Relaxed structures from a DFT study of gaseous MoF2(NH2); name: amidodifluoromolybdenum

They can include metastable forms and fragments. An ion may have rearranged or come apart. Learned potentials proposed many of the starting structures.

The neutral form of MoF2(NH2) (2 F, 2 H, 1 Mo and 1 N atoms, quartet), relaxed in ωB97X-D3(BJ):
6
pbc="F F F"
Mo -0.024 -0.264 -0.806
F 0.531 -2.016 -1.198
F -0.619 0.934 -2.128
N 0.027 0.33 1.013
H 0.822 0.777 1.449
H -0.737 0.24 1.671

The cation of MoF2(NH2) (2 F, 2 H, 1 Mo and 1 N atoms, charge +1, triplet), relaxed in ωB97X-D3(BJ):
6
pbc="F F F"
Mo -0.061 -0.277 -0.747
F 0.905 -1.684 -1.323
F -1.075 0.531 -1.997
N 0.051 0.345 0.992
H 0.637 -0.068 1.721
H -0.457 1.154 1.354

The anion of MoF2(NH2) (2 F, 2 H, 1 Mo and 1 N atoms, charge -1, triplet), relaxed in ωB97X-D3(BJ):
6
pbc="F F F"
Mo -0.015 -0.258 -0.805
F 0.576 -2.029 -1.252
F -0.648 0.931 -2.172
N 0.023 0.335 1.05
H 0.816 0.786 1.486
H -0.751 0.235 1.694
